Relaxed structures: P63/mmc Cd(0001) on Fm-3m Be2C(111)

7 cells of Cd(0001) on 7 of Be2C(111), with [5-1-40] along [2-31]; the film is strained by +2.6% and +2.6% in the plane and −5.7% along its normal. The learned potential PET-MAD placed the film on the substrate, for up to three pairs of terminations. DFT then relaxed up to 6 Å on each side of the interface, with the rest of the substrate held and the rest of the film rigid, and the same atoms of each slab alone.

The interface (Be112C56Cd35), relaxed in r2SCAN+rVV10:
203
Lattice="-1.5291 7.9457 0 -6.1166 -5.2971 0 0 0 44.8" pbc="T T F"
Be -6.116 -1.764 6.697
Be -3.058 -1.764 6.697
Be -4.587 0.885 6.697
Be -1.529 0.885 6.697
Be -6.116 3.534 6.697
Be -3.058 3.534 6.697
Be -1.529 6.182 6.697
C -6.115 -3.531 7.169
C -4.586 -0.882 7.169
C -1.528 -0.882 7.169
C -6.115 1.767 7.169
C -3.057 1.767 7.169
C -4.586 4.415 7.169
C -1.528 4.415 7.169
Be -6.116 -5.296 7.791
Be -4.586 -2.647 7.791
Be -6.115 0.002 7.791
Be -3.057 0.001 7.791
Be -4.586 2.65 7.791
Be -1.528 2.65 7.791
Be -3.057 5.299 7.791
Be -6.115 -3.53 9.046
Be -4.586 -0.882 9.046
Be -1.528 -0.882 9.046
Be -6.115 1.767 9.046
Be -3.057 1.767 9.046
Be -4.586 4.415 9.046
Be -1.528 4.415 9.046
C -4.587 -2.648 9.682
C -6.116 0.001 9.682
C -3.058 0.001 9.682
C 0 0.001 9.682
C -4.587 2.649 9.682
C -1.529 2.649 9.682
C -3.058 5.298 9.682
Be -6.116 -1.765 10.291
Be -3.058 -1.765 10.291
Be -4.587 0.883 10.291
Be -1.529 0.883 10.291
Be -6.116 3.532 10.291
Be -3.058 3.532 10.291
Be -1.529 6.181 10.291
Be -4.587 -2.649 11.533
Be -6.117 0 11.533
Be -3.058 0 11.533
Be 0 0 11.533
Be -4.587 2.649 11.533
Be -1.529 2.649 11.533
Be -3.058 5.297 11.533
C -6.117 -1.766 12.157
C -3.058 -1.766 12.157
C -4.587 0.883 12.157
C -1.529 0.883 12.157
C -6.117 3.531 12.157
C -3.058 3.531 12.157
C -1.529 6.18 12.157
Be -6.117 -3.531 12.782
Be -4.587 -0.883 12.782
Be -1.529 -0.883 12.782
Be -6.117 1.766 12.782
Be -3.058 1.766 12.782
Be -4.587 4.414 12.782
Be -1.529 4.414 12.782
Be -6.117 -1.766 14.03
Be -3.058 -1.766 14.03
Be -4.587 0.883 14.03
Be -1.529 0.883 14.03
Be -6.117 3.531 14.03
Be -3.058 3.531 14.03
Be -1.529 6.18 14.03
C -6.117 -3.531 14.654
C -4.587 -0.883 14.654
C -1.529 -0.883 14.654
C -6.117 1.766 14.654
C -3.058 1.766 14.654
C -4.587 4.414 14.654
C -1.529 4.414 14.654
Be -4.587 -2.649 15.279
Be -6.117 0 15.279
Be -3.058 0 15.279
Be 0 0 15.279
Be -4.587 2.649 15.279
Be -1.529 2.649 15.279
Be -3.058 5.297 15.279
Be -6.117 -3.531 16.527
Be -4.587 -0.883 16.527
Be -1.529 -0.883 16.527
Be -6.117 1.766 16.527
Be -3.058 1.766 16.527
Be -4.587 4.414 16.527
Be -1.529 4.414 16.527
C -4.587 -2.649 17.151
C -6.117 0 17.151
C -3.058 0 17.151
C 0 0 17.151
C -4.587 2.649 17.151
C -1.529 2.649 17.151
C -3.058 5.297 17.151
Be -6.117 -1.766 17.776
Be -3.058 -1.766 17.776
Be -4.587 0.883 17.776
Be -1.529 0.883 17.776
Be -6.117 3.531 17.776
Be -3.058 3.531 17.776
Be -1.529 6.18 17.776
Be -4.587 -2.649 19.024
Be -6.117 0 19.024
Be -3.058 0 19.024
Be 0 0 19.024
Be -4.587 2.649 19.024
Be -1.529 2.649 19.024
Be -3.058 5.297 19.024
C -6.117 -1.766 19.649
C -3.058 -1.766 19.649
C -4.587 0.883 19.649
C -1.529 0.883 19.649
C -6.117 3.531 19.649
C -3.058 3.531 19.649
C -1.529 6.18 19.649
Be -6.117 -3.531 20.273
Be -4.587 -0.883 20.273
Be -1.529 -0.883 20.273
Be -6.117 1.766 20.273
Be -3.058 1.766 20.273
Be -4.587 4.414 20.273
Be -1.529 4.414 20.273
Be -6.116 -1.765 21.521
Be -3.058 -1.765 21.521
Be -4.588 0.883 21.521
Be -1.529 0.883 21.522
Be -6.116 3.531 21.521
Be -3.058 3.531 21.521
Be -1.529 6.179 21.521
C -6.115 -3.532 22.144
C -4.586 -0.883 22.143
C -1.528 -0.883 22.143
C -6.116 1.766 22.143
C -3.058 1.766 22.145
C -4.587 4.413 22.143
C -1.529 4.413 22.143
Be -4.586 -2.648 22.758
Be -6.116 0 22.758
Be -3.057 0.001 22.758
Be -7.645 2.648 22.758
Be -4.587 2.648 22.757
Be -1.528 2.648 22.758
Be -3.058 5.296 22.757
Be -6.112 -3.529 24.049
Be -4.589 -0.88 24.046
Be -1.527 -0.885 24.047
Be -6.117 1.765 24.048
Be -4.586 4.412 24.048
Be -1.529 4.413 24.046
Be -3.059 1.767 24.052
C -6.116 0.001 24.647
C -3.059 5.297 24.65
C -4.586 -2.647 24.653
C -3.058 0.001 24.654
C -7.644 2.645 24.653
C -4.587 2.648 24.655
C -1.526 2.65 24.654
Be -6.111 -1.757 25.211
Be -3.058 -1.766 25.205
Be -4.594 0.883 25.213
Be -1.523 0.882 25.206
Be -6.113 3.529 25.218
Be -3.057 3.534 25.219
Be -1.526 6.173 25.209
Cd -3.045 0.029 27.439
Cd -0.023 -0.017 27.437
Cd -1.524 2.646 27.421
Cd -4.602 -2.682 27.479
Cd -4.589 2.664 27.467
Cd -3.073 5.289 27.487
Cd -6.094 -0.007 27.582
Cd -4.504 4.401 30.345
Cd -5.409 -1.645 30.371
Cd -4.93 1.372 30.38
Cd -1.654 5.551 30.389
Cd -5.794 -4.634 30.491
Cd -2.507 -0.535 30.474
Cd -2.13 2.49 30.483
Cd -6.406 -3.028 33.082
Cd -3.567 -1.893 33.082
Cd -5.969 -0.001 33.082
Cd -3.13 1.134 33.082
Cd -5.533 3.026 33.082
Cd -2.693 4.161 33.082
Cd -2.256 7.188 33.082
Cd -5.75 -4.668 35.66
Cd -5.313 -1.641 35.66
Cd -2.474 -0.506 35.66
Cd -4.876 1.386 35.66
Cd -2.037 2.521 35.66
Cd -4.439 4.413 35.66
Cd -1.6 5.548 35.66
Cd -6.406 -3.027 38.35
Cd -3.566 -1.892 38.35
Cd -5.969 0 38.35
Cd -3.129 1.135 38.35
Cd -5.532 3.027 38.35
Cd -2.692 4.162 38.35
Cd -2.255 7.189 38.35

The strained slab of P63/mmc Cd(0001) alone (Cd35), relaxed in r2SCAN+rVV10:
35
Lattice="-1.5291 7.9457 0 -6.1166 -5.2971 0 0 0 24" pbc="T T F"
Cd -6.452 -3.036 6.734
Cd -3.612 -1.901 6.734
Cd -6.015 -0.009 6.734
Cd -3.175 1.126 6.734
Cd -5.578 3.018 6.734
Cd -2.738 4.153 6.734
Cd -2.301 7.18 6.734
Cd -5.796 -4.675 9.424
Cd -5.359 -1.648 9.424
Cd -2.519 -0.513 9.424
Cd -4.922 1.379 9.424
Cd -2.082 2.514 9.424
Cd -4.485 4.406 9.424
Cd -1.645 5.541 9.424
Cd -6.452 -3.036 11.998
Cd -3.612 -1.901 11.998
Cd -6.015 -0.009 11.998
Cd -3.175 1.126 11.998
Cd -5.578 3.018 11.998
Cd -2.738 4.153 11.998
Cd -2.301 7.18 11.998
Cd -5.796 -4.676 14.576
Cd -5.359 -1.649 14.576
Cd -2.519 -0.514 14.576
Cd -4.922 1.378 14.576
Cd -2.082 2.513 14.576
Cd -4.485 4.405 14.576
Cd -1.645 5.54 14.576
Cd -6.451 -3.035 17.266
Cd -3.611 -1.9 17.266
Cd -6.014 -0.008 17.266
Cd -3.175 1.127 17.266
Cd -5.577 3.019 17.266
Cd -2.738 4.154 17.266
Cd -2.301 7.181 17.266
